Relaxed crystal structures

Sr4Sn4O11 (P1), relaxed in r2SCAN:
{"group": "P1", "cell": {"a": 5.754, "b": 5.703, "c": 8.221, "alpha": 89.31, "beta": 90.3, "gamma": 88.27}, "sites": [["Sr", "1a", 0, 0, 0], ["Sr", "1a", 0.0046, 0.0407, 0.4909], ["Sr", "1a", 0.5044, 0.5628, 0.4911], ["Sr", "1a", 0.5107, 0.5199, 0.0012], ["Sn", "1a", 0.0104, 0.5228, 0.2454], ["Sn", "1a", -0.0076, 0.536, 0.7464], ["Sn", "1a", 0.4913, 0.0548, 0.7399], ["Sn", "1a", 0.509, 0.0287, 0.2444], ["O", "1a", 0.076, 0.5318, -0.0058], ["O", "1a", 0.2257, 0.8052, 0.2759], ["O", "1a", 0.2357, 0.7737, 0.7072], ["O", "1a", 0.2942, 0.3113, 0.2899], ["O", "1a", 0.4417, 0.0462, 0.0025], ["O", "1a", 0.5816, -0.0041, 0.4853], ["O", "1a", 0.7286, 0.7409, 0.2065], ["O", "1a", 0.7152, 0.7564, 0.7816], ["O", "1a", 0.8244, 0.2359, 0.7709], ["O", "1a", 0.7959, 0.2433, 0.2127], ["O", "1a", 0.9462, 0.5092, 0.4957]]}
